Relaxed structures from a DFT study of one added water molecule (whole or as two hydroxyls) in amorphous In-Ga-Zn oxide (In:Ga:Zn = 4:1:1)

They can include metastable forms and reference structures, such as a clean host or a free molecule. Learned potentials proposed many of the starting structures, and made any amorphous part.

A periodic cell (Ga12H2In48O103Zn12), relaxed in r2SCAN:
177
Lattice="13.1759 0 0 0 13.1759 0 0 0 13.1759" pbc="T T T"
In 7.967 10.311 0.019
O 1.539 6.72 0.113
O 4.035 11.367 0.247
In 10.691 12.55 0.163
O 2.687 1.491 0.421
O 0.904 9.385 0.362
O 6.269 8.835 0.506
O 9.105 5.733 0.625
In 7.56 7.144 0.578
O 5.16 0.739 0.775
O 11.825 1.175 0.829
O 11.875 11.024 0.901
O 1.306 12.479 0.863
O 12.065 4.817 0.971
O 12.066 7.38 1.022
O 8.956 8.781 0.998
In 10.953 9.132 1.012
O 6.578 11.46 1.109
O 8.043 1.219 1.158
O 0.961 3.069 1.315
Ga 0.48 10.94 1.332
O 9.23 11.82 1.421
O 3.299 9.247 1.526
In 3.312 12.873 1.54
O 4.364 3.377 1.558
O 3.769 6.373 1.64
In 5.157 10.043 1.887
In 6.086 2.179 1.977
Ga 2.647 2.663 2.017
In 2.123 7.704 1.952
In 12.258 3.006 2.237
Zn 7.46 12.712 2.213
Ga 12.294 6.083 2.438
Zn 9.124 2.018 2.542
In 8.892 5.087 2.597
O 7.182 6.399 2.624
O 7.566 3.363 2.835
O 10.299 3.46 2.87
In 4.373 5.049 3.029
O 0.736 6.811 3.091
O 0.939 10.626 3.079
O 4.122 11.607 3.149
O 3.095 1.169 3.183
O 10.94 9.574 3.169
O 10.601 6.319 3.303
In 9.847 11.359 3.339
O 2.552 3.882 3.499
O 6.371 0.711 3.566
O 9.554 0.517 3.708
O 5.709 8.919 3.708
O 12.56 1.72 3.842
O 12.679 4.616 3.751
Ga 6.984 7.544 4.01
O 7.888 11.498 3.97
Zn 2.634 10.692 4.124
In 12.661 10.126 4.415
Ga 11.233 0.643 4.493
In 1.443 5.456 4.525
In 10.221 8.009 4.453
O 8.317 8.73 4.459
O 11.521 11.974 4.46
O 5.275 4.061 4.575
Zn 10.817 4.564 4.607
O 3.654 6.242 4.749
O 2.514 8.874 4.743
In 4.633 13.021 4.674
In 7.206 3.485 4.909
O 8.853 4.871 4.879
Zn 4.264 8.15 4.938
In 2.622 2.296 4.97
In 7.896 0.145 5.151
O 12.186 8.214 5.157
In 6.856 10.201 5.267
O 6.636 6.847 5.734
In 12.874 2.667 5.776
O 3.072 11.817 5.798
O 4.311 1.562 5.897
O 1.46 3.821 5.948
O 1.163 1.142 5.96
O 6.171 12.22 5.964
O 11.089 1.624 6.07
O 7.894 1.965 6.064
O 0.534 10.41 6.219
H 11.737 12.025 6.206
In 4.903 5.292 6.33
O 5.149 9.435 6.305
O 11.778 4.482 6.374
O 1.089 6.467 6.389
O 9.967 7.136 6.485
In 1.59 8.547 6.569
O 9.178 12.578 6.631
In 12.197 6.917 6.742
In 1.177 12.43 6.716
In 8.322 5.734 6.76
O 6.746 4.315 6.94
O 10.347 9.948 7.105
O 12.117 12.242 7.084
O 7.813 9.629 7.242
Zn 3.913 10.665 7.244
Ga 4.314 2.178 7.631
Zn 1.817 4.846 7.574
O 4.554 6.866 7.63
In 6.213 8.12 7.62
O 3.842 3.966 7.709
Ga 9.35 8.485 7.656
Zn 12.152 10.236 7.694
In 10.584 0.559 7.788
Ga 8.953 11.178 7.788
Zn 6.072 12.754 7.833
In 7.699 2.711 8.013
O 9.286 4.315 8.078
Ga 11.124 4.454 8.093
O 13.17 8.467 8.116
O 2.774 9.188 8.225
O 5.914 1.496 8.344
O 7.985 7.095 8.435
O 3.019 1.282 8.626
O 11.795 6.097 8.575
H 2.307 1.963 8.743
O 4.567 11.788 8.718
O 1.372 11.983 8.741
O 12.367 1.043 8.791
O 7.486 11.875 8.928
O 9.128 1.489 9.095
O 1.495 3.429 9.057
O 2.022 6.111 9.167
O 10.148 11.786 9.178
In 3.668 7.535 9.418
O 9.868 8.527 9.47
O 5.524 8.813 9.516
O 11.403 3.528 9.63
In 1.293 9.931 9.586
Zn 5.995 10.752 9.647
In 0.12 6.84 9.752
O 12.455 10.615 9.829
In -0.001 2.475 10.029
In 3.115 4.336 10.026
In 12.715 12.639 10.033
In 2.97 12.75 10.004
O 7.351 3.513 10.062
Ga 8.794 7.192 10.195
Zn 5.886 1.543 10.297
In 9.423 3.709 10.29
In 8.877 12.887 10.399
O 4.488 5.849 10.511
O 4.691 3.098 10.735
In 10.666 9.986 10.696
O 9.626 5.732 10.93
O 0.957 8.328 10.913
O 1.025 0.616 11.015
O 2.477 10.937 10.966
O 4.496 0.423 11.205
In 6.138 4.639 11.306
O 11.056 0.227 11.444
O 7.301 0.6 11.503
O 6.425 10.672 11.549
O 7.87 7.936 11.573
In 5.859 8.49 11.613
O 12.687 6.09 11.677
O 3.769 8.185 11.698
O 9.419 11.22 11.892
O 12.94 2.897 12.046
O 11.4 8.605 12.112
O 9.438 2.767 12.161
O 2.674 4.368 12.172
Zn 11.178 2.082 12.356
In 5.638 12.384 12.523
In 4.291 2.309 12.627
Ga 0.103 7.889 12.573
Ga 7.86 1.982 12.661
In 10.83 6.087 12.716
In 3.694 6.241 12.708
O 5.935 6.196 12.663
In 2.812 9.843 12.668
O 6.407 3.085 12.874
In 0.703 4.68 12.948
In 0.693 1.137 13.095

A periodic cell (Ga12H2In48O103Zn12), relaxed in HSE06:
177
Lattice="13.1759 0 0 0 13.1759 0 0 0 13.1759" pbc="T T T"
In 7.965 10.317 0.011
O 1.53 6.745 0.109
In 10.706 12.542 0.168
O 0.916 9.424 0.33
O 4.024 11.36 0.263
O 2.69 1.495 0.412
O 6.272 8.83 0.495
O 9.121 5.754 0.619
In 7.557 7.139 0.558
O 5.16 0.719 0.787
O 11.834 1.177 0.822
O 8.964 8.786 0.939
O 11.878 11.023 0.912
O 1.3 12.499 0.883
O 12.083 4.838 0.967
O 12.064 7.399 1.024
In 10.95 9.14 1.015
O 6.58 11.442 1.109
O 8.033 1.228 1.16
O 0.961 3.067 1.307
Ga 0.486 10.949 1.331
O 9.244 11.83 1.422
O 3.317 9.206 1.509
In 3.302 12.872 1.547
O 4.371 3.346 1.585
O 3.75 6.324 1.641
In 2.138 7.672 1.937
In 5.154 10.031 1.885
In 6.099 2.171 1.982
Ga 2.642 2.654 2.014
In 12.269 3.025 2.239
Zn 7.457 12.707 2.211
Ga 12.304 6.102 2.436
Zn 9.122 2.029 2.546
In 8.905 5.098 2.583
O 7.236 6.432 2.614
O 7.57 3.37 2.835
O 10.303 3.478 2.84
In 4.339 5.02 3.047
O 0.756 6.811 3.092
O 0.927 10.617 3.079
O 4.112 11.61 3.149
O 3.053 1.16 3.175
O 10.923 9.582 3.17
O 10.608 6.333 3.302
In 9.842 11.365 3.337
O 2.539 3.862 3.511
O 6.363 0.703 3.562
O 9.543 0.53 3.716
O 12.683 4.636 3.732
O 5.722 8.924 3.705
O 12.524 1.751 3.856
Ga 7 7.555 4.006
O 7.898 11.502 3.983
Zn 2.622 10.695 4.137
In 12.647 10.137 4.41
Ga 11.22 0.644 4.499
In 1.428 5.446 4.533
In 10.222 8.01 4.452
O 8.328 8.736 4.468
O 11.507 11.977 4.452
O 5.308 4.092 4.573
Zn 10.825 4.574 4.594
In 4.636 13.012 4.675
O 3.65 6.226 4.755
O 2.543 8.889 4.792
In 7.225 3.506 4.904
O 8.859 4.883 4.876
Zn 4.279 8.14 4.946
In 2.579 2.266 4.962
In 7.894 0.151 5.154
O 12.168 8.238 5.162
In 6.87 10.202 5.27
O 6.65 6.856 5.727
In 12.855 2.646 5.799
O 3.07 11.823 5.806
O 4.268 1.549 5.883
O 1.433 3.802 5.943
O 1.135 1.12 5.955
O 6.172 12.225 5.955
O 11.089 1.591 6.089
O 7.858 1.971 6.059
O 0.531 10.416 6.201
H 11.75 12.036 6.206
In 4.918 5.289 6.326
O 5.178 9.436 6.31
O 11.762 4.442 6.368
O 1.074 6.474 6.379
O 9.978 7.144 6.494
In 1.58 8.552 6.575
O 9.165 12.58 6.635
In 1.18 12.418 6.722
In 8.329 5.742 6.754
In 12.201 6.951 6.75
O 6.763 4.328 6.935
O 10.344 9.95 7.134
O 12.125 12.244 7.083
O 7.819 9.63 7.24
Zn 3.918 10.653 7.237
Ga 4.306 2.175 7.613
Zn 1.833 4.817 7.573
O 4.583 6.862 7.622
In 6.227 8.121 7.617
O 3.84 3.961 7.678
Ga 9.35 8.488 7.667
Zn 12.153 10.253 7.697
In 10.577 0.542 7.802
Ga 8.953 11.18 7.789
Zn 6.079 12.756 7.833
In 7.701 2.722 8.01
O 9.282 4.333 8.084
Ga 11.118 4.457 8.085
O 13.166 8.477 8.109
O 2.764 9.171 8.233
O 5.909 1.51 8.336
O 7.997 7.103 8.425
O 3.032 1.283 8.639
O 11.845 6.078 8.556
O 4.572 11.782 8.711
O 1.381 11.98 8.743
O 12.345 1.032 8.822
H 2.331 1.966 8.782
O 7.484 11.867 8.93
O 9.109 1.479 9.077
O 1.51 3.412 9.086
O 2.028 6.104 9.162
O 10.139 11.802 9.178
In 3.685 7.514 9.396
O 9.85 8.543 9.491
O 5.525 8.801 9.511
O 11.388 3.522 9.616
In 1.298 9.936 9.594
Zn 5.994 10.746 9.647
In 0.138 6.835 9.751
O 12.459 10.632 9.842
In 13.162 2.479 10.025
In 2.983 12.736 9.995
O 7.352 3.539 10.063
In 3.099 4.341 10.059
In 12.721 12.644 10.056
Ga 8.793 7.189 10.193
Zn 5.875 1.544 10.291
In 9.419 3.734 10.294
In 8.866 12.887 10.39
O 4.488 5.839 10.501
In 10.675 9.993 10.7
O 4.666 3.091 10.767
O 9.651 5.747 10.928
O 0.947 8.334 10.896
O 1.015 0.615 11.026
O 2.496 10.931 10.961
O 4.504 0.4 11.207
In 6.117 4.624 11.314
O 11.06 0.206 11.462
O 7.304 0.594 11.497
O 7.827 7.885 11.558
In 5.851 8.498 11.609
O 6.412 10.669 11.556
O 12.687 6.108 11.675
O 3.778 8.176 11.7
O 9.414 11.212 11.883
O 12.94 2.904 12.034
O 9.434 2.751 12.136
O 11.419 8.634 12.119
O 2.645 4.424 12.168
Zn 11.18 2.071 12.351
In 5.624 12.366 12.536
In 4.318 2.262 12.642
Ga 0.105 7.916 12.567
Ga 7.862 1.97 12.654
In 10.844 6.102 12.719
In 3.699 6.245 12.712
O 5.919 6.157 12.681
In 2.823 9.835 12.663
O 6.401 3.059 12.866
In 0.693 4.696 12.94
In 0.695 1.149 13.093

A periodic cell (Ga12H2In48O103Zn12), relaxed in r2SCAN:
177
Lattice="13.1759 0 0 0 13.1759 0 0 0 13.1759" pbc="T T T"
In 7.955 10.367 0.037
O 1.524 6.677 0.149
In 10.691 12.542 0.143
O 0.94 9.347 0.246
O 3.992 11.435 0.27
O 2.632 1.459 0.393
O 6.272 8.879 0.517
In 7.553 7.18 0.593
O 9.119 5.793 0.655
O 11.875 10.934 0.691
O 5.126 0.79 0.771
O 11.783 1.169 0.761
O 12.041 4.802 0.964
O 8.95 8.825 0.989
O 12.141 7.368 1.081
In 10.96 9.059 1.082
O 6.548 11.504 1.135
O 1.188 12.494 1.148
O 7.987 1.271 1.171
O 0.903 3.033 1.279
Ga 0.445 10.818 1.287
O 9.213 11.841 1.388
O 4.309 3.443 1.512
O 3.327 9.251 1.503
In 3.309 12.924 1.584
O 3.696 6.489 1.705
In 5.147 10.077 1.932
In 6.02 2.233 1.975
Ga 2.599 2.715 1.979
In 1.959 7.871 1.972
In 12.18 2.98 2.179
Zn 7.416 12.779 2.228
Ga 12.306 6.038 2.447
Zn 9.048 2.08 2.563
In 8.866 5.141 2.62
O 7.181 6.465 2.644
O 7.482 3.435 2.844
O 10.249 3.505 2.856
O 0.839 10.04 2.91
In 4.332 5.134 3.029
O 0.707 6.794 3.131
H 0.915 12.703 3.059
O 3.12 1.289 3.151
O 10.957 9.603 3.163
O 4.077 11.649 3.199
In 9.745 11.295 3.325
O 2.507 3.98 3.438
O 10.648 6.333 3.368
O 6.321 0.771 3.592
O 9.467 0.586 3.715
O 12.466 1.636 3.731
O 5.709 8.973 3.743
O 12.69 4.508 3.769
Ga 7.015 7.625 4.027
O 7.813 11.552 3.957
O 1.095 12.435 3.981
Zn 2.511 10.853 4.184
O 8.375 8.813 4.431
O 11.383 11.976 4.408
H 1.103 0.112 4.539
Ga 11.148 0.614 4.51
In 10.298 8.074 4.48
In 12.698 10.343 4.488
O 5.124 4.025 4.592
Zn 10.777 4.581 4.6
In 1.467 5.525 4.557
In 4.649 13.02 4.749
O 3.647 6.31 4.803
In 2.811 2.483 4.934
In 7.113 3.529 4.912
O 8.808 4.888 4.867
O 2.504 9.058 4.89
Zn 4.229 8.227 4.981
In 7.869 0.216 5.159
O 12.207 8.408 5.313
In 6.865 10.24 5.309
In 12.916 2.759 5.521
O 1.22 1.164 5.683
O 6.68 6.913 5.731
O 1.503 3.861 5.938
O 4.319 1.564 5.954
O 11.191 1.654 6.048
O 3.168 11.87 5.953
O 6.217 12.253 6.024
O 7.837 2.037 6.098
O 11.775 4.516 6.322
O 5.168 9.45 6.343
In 4.812 5.278 6.389
O 1.065 6.521 6.399
O 0.382 10.717 6.405
O 9.977 7.214 6.499
In 1.479 8.673 6.614
O 9.243 12.716 6.584
In 8.328 5.775 6.738
In 12.176 6.906 6.756
O 6.688 4.403 6.91
In 1.589 12.826 7.043
O 7.837 9.685 7.242
O 10.356 10.055 7.225
Zn 3.935 10.623 7.334
Zn 1.741 4.882 7.592
In 6.238 8.124 7.617
Ga 4.09 2.039 7.745
O 4.594 6.861 7.672
Ga 9.333 8.554 7.677
Zn 12.174 10.147 7.71
In 10.478 0.871 7.811
O 3.768 3.886 7.776
Ga 9.052 11.331 7.765
Zn 6.069 12.76 7.897
In 7.514 2.801 8.03
O 9.275 4.332 8.026
Ga 11.128 4.389 8.042
O 13.149 8.435 8.144
O 2.745 9.211 8.267
O 2.789 0.953 8.431
O 5.806 1.491 8.391
O 7.989 7.104 8.424
O 12.512 0.869 8.503
O 11.809 6.011 8.583
O 4.636 11.737 8.798
O 1.228 11.887 8.836
O 7.604 11.888 8.951
O 10.325 12.189 9.01
O 8.981 1.606 9.115
O 2.089 6.197 9.129
O 1.273 3.754 9.179
O 11.346 3.227 9.431
In 3.693 7.573 9.435
O 9.856 8.493 9.485
O 5.573 8.81 9.534
In 1.233 9.887 9.655
Zn 6.092 10.737 9.673
In 0.158 6.705 9.751
In 0.076 2.313 9.885
O 12.329 10.518 9.862
O 7.311 3.638 10.035
In 3.09 4.359 10.008
In 12.488 12.571 9.963
In 2.919 12.719 10.033
In 9.402 3.671 10.22
Ga 8.782 7.128 10.175
Zn 5.837 1.522 10.333
In 8.918 12.933 10.407
O 4.466 5.857 10.544
O 4.65 3.089 10.71
In 10.672 9.784 10.848
O 9.659 5.681 10.889
O 0.877 8.256 10.902
O 0.855 0.494 11.018
O 2.466 10.908 10.986
O 4.43 0.43 11.226
In 6.087 4.671 11.325
O 10.941 0.268 11.413
O 7.286 0.61 11.506
O 7.876 7.876 11.567
In 5.87 8.47 11.633
O 6.434 10.694 11.585
O 12.695 5.999 11.675
O 3.775 8.183 11.696
O 9.433 11.181 11.811
O 12.943 2.852 11.93
O 9.41 2.784 12.131
O 2.695 4.344 12.203
O 11.328 8.361 12.176
Zn 11.172 2.122 12.274
In 5.607 12.415 12.537
In 4.219 2.362 12.62
Ga 0.121 7.791 12.578
Ga 7.832 2.01 12.66
In 10.818 6.089 12.688
O 5.903 6.224 12.714
In 2.879 9.842 12.673
In 3.66 6.259 12.781
O 6.374 3.109 12.855
In 0.686 4.613 12.904
In 0.643 1.096 13.08

A periodic cell (Ga12H2In48O103Zn12), relaxed in HSE06:
177
Lattice="13.1759 0 0 0 13.1759 0 0 0 13.1759" pbc="T T T"
In 7.951 10.365 0.022
O 1.528 6.702 0.135
O 0.954 9.378 0.231
In 10.706 12.535 0.159
O 3.984 11.425 0.277
O 2.631 1.461 0.387
O 6.276 8.87 0.503
O 9.14 5.815 0.643
In 7.558 7.177 0.569
O 11.88 10.934 0.711
O 5.126 0.775 0.779
O 11.792 1.164 0.773
O 8.958 8.831 0.937
O 12.063 4.828 0.962
O 12.146 7.393 1.077
In 10.955 9.068 1.077
O 6.55 11.485 1.129
O 7.977 1.278 1.174
O 1.191 12.501 1.156
O 0.907 3.039 1.284
Ga 0.454 10.823 1.296
O 9.222 11.847 1.389
O 4.316 3.411 1.536
O 3.344 9.219 1.482
In 3.302 12.918 1.581
O 3.696 6.437 1.692
In 2.001 7.823 1.946
In 5.147 10.063 1.923
In 6.035 2.223 1.982
Ga 2.6 2.704 1.98
In 12.203 3.016 2.202
Zn 7.415 12.77 2.224
Ga 12.317 6.068 2.444
Zn 9.052 2.091 2.565
In 8.885 5.153 2.601
O 7.241 6.5 2.629
O 7.496 3.439 2.838
O 10.258 3.524 2.827
O 0.839 10.065 2.925
In 4.304 5.109 3.046
O 3.069 1.27 3.144
O 0.741 6.795 3.119
H 0.926 12.705 3.057
O 10.937 9.603 3.156
O 4.073 11.653 3.191
In 9.74 11.291 3.317
O 10.649 6.356 3.357
O 2.506 3.954 3.461
O 6.316 0.759 3.583
O 9.459 0.606 3.728
O 5.72 8.976 3.735
O 12.438 1.689 3.772
O 12.686 4.561 3.751
Ga 7.032 7.635 4.02
O 7.828 11.555 3.969
O 1.075 12.438 3.981
Zn 2.505 10.846 4.178
O 8.382 8.825 4.439
O 11.374 11.976 4.381
H 1.068 0.097 4.541
Ga 11.14 0.61 4.51
In 10.292 8.077 4.473
In 12.687 10.346 4.482
O 5.186 4.078 4.583
Zn 10.792 4.601 4.588
In 1.442 5.507 4.56
In 4.657 13.012 4.74
O 3.637 6.291 4.806
In 2.729 2.429 4.93
In 7.148 3.556 4.905
O 8.823 4.905 4.862
O 2.532 9.068 4.928
Zn 4.241 8.211 4.982
In 7.868 0.223 5.159
O 12.185 8.421 5.302
In 6.88 10.242 5.312
In 12.881 2.719 5.601
O 1.182 1.135 5.721
O 6.705 6.927 5.725
O 4.276 1.562 5.917
O 1.461 3.837 5.934
O 3.187 11.863 5.947
O 6.216 12.257 6.011
O 11.19 1.583 6.082
O 7.809 2.044 6.089
O 11.754 4.459 6.329
O 5.202 9.439 6.339
In 4.823 5.264 6.381
O 1.046 6.523 6.385
O 0.385 10.704 6.387
O 9.987 7.223 6.503
In 1.482 8.672 6.615
O 9.207 12.711 6.602
In 8.336 5.785 6.732
In 12.181 6.948 6.76
O 6.707 4.415 6.907
In 1.641 12.803 7.041
O 7.844 9.691 7.244
O 10.356 10.062 7.254
Zn 3.952 10.596 7.321
Zn 1.744 4.846 7.597
In 6.25 8.115 7.613
Ga 4.098 2.04 7.714
O 3.766 3.88 7.747
O 4.614 6.852 7.656
Ga 9.337 8.559 7.684
Zn 12.182 10.166 7.704
In 10.447 0.843 7.832
Ga 9.036 11.325 7.778
Zn 6.075 12.759 7.894
In 7.52 2.814 8.025
O 9.269 4.355 8.033
Ga 11.116 4.411 8.052
O 13.152 8.449 8.134
O 2.739 9.193 8.272
O 2.836 0.916 8.409
O 5.809 1.502 8.379
O 8.002 7.116 8.413
O 12.446 0.905 8.58
O 11.853 6.017 8.557
O 4.644 11.72 8.784
O 1.231 11.901 8.833
O 7.595 11.886 8.963
O 10.3 12.187 9.026
O 8.973 1.619 9.113
O 2.078 6.178 9.135
O 1.309 3.691 9.181
In 3.701 7.543 9.41
O 11.337 3.296 9.473
O 9.847 8.505 9.497
O 5.571 8.79 9.526
In 1.241 9.905 9.654
Zn 6.092 10.723 9.673
In 0.165 6.723 9.753
In 0.035 2.343 9.922
O 12.337 10.547 9.871
O 7.304 3.659 10.03
In 3.075 4.349 10.035
In 12.49 12.59 9.991
In 2.952 12.701 10.011
In 9.388 3.689 10.232
Ga 8.781 7.132 10.171
Zn 5.829 1.52 10.325
In 8.911 12.926 10.419
O 4.458 5.84 10.531
O 4.627 3.078 10.739
In 10.685 9.792 10.841
O 9.671 5.697 10.888
O 0.861 8.279 10.888
O 0.822 0.51 11.042
O 2.486 10.908 10.974
O 4.441 0.407 11.223
In 6.068 4.655 11.325
O 10.916 0.252 11.442
O 7.288 0.605 11.504
O 7.841 7.846 11.551
In 5.861 8.469 11.626
O 6.419 10.689 11.589
O 12.703 6.02 11.672
O 3.78 8.175 11.691
O 9.43 11.162 11.806
O 12.929 2.865 11.955
O 9.396 2.779 12.123
O 2.672 4.382 12.202
O 11.342 8.383 12.172
Zn 11.157 2.112 12.301
In 5.596 12.399 12.546
In 4.24 2.325 12.636
Ga 0.125 7.82 12.576
Ga 7.827 2.001 12.658
In 10.833 6.11 12.68
O 5.896 6.201 12.706
In 2.885 9.838 12.662
O 6.363 3.091 12.844
In 3.666 6.258 12.77
In 0.679 4.629 12.905
In 0.64 1.106 13.09
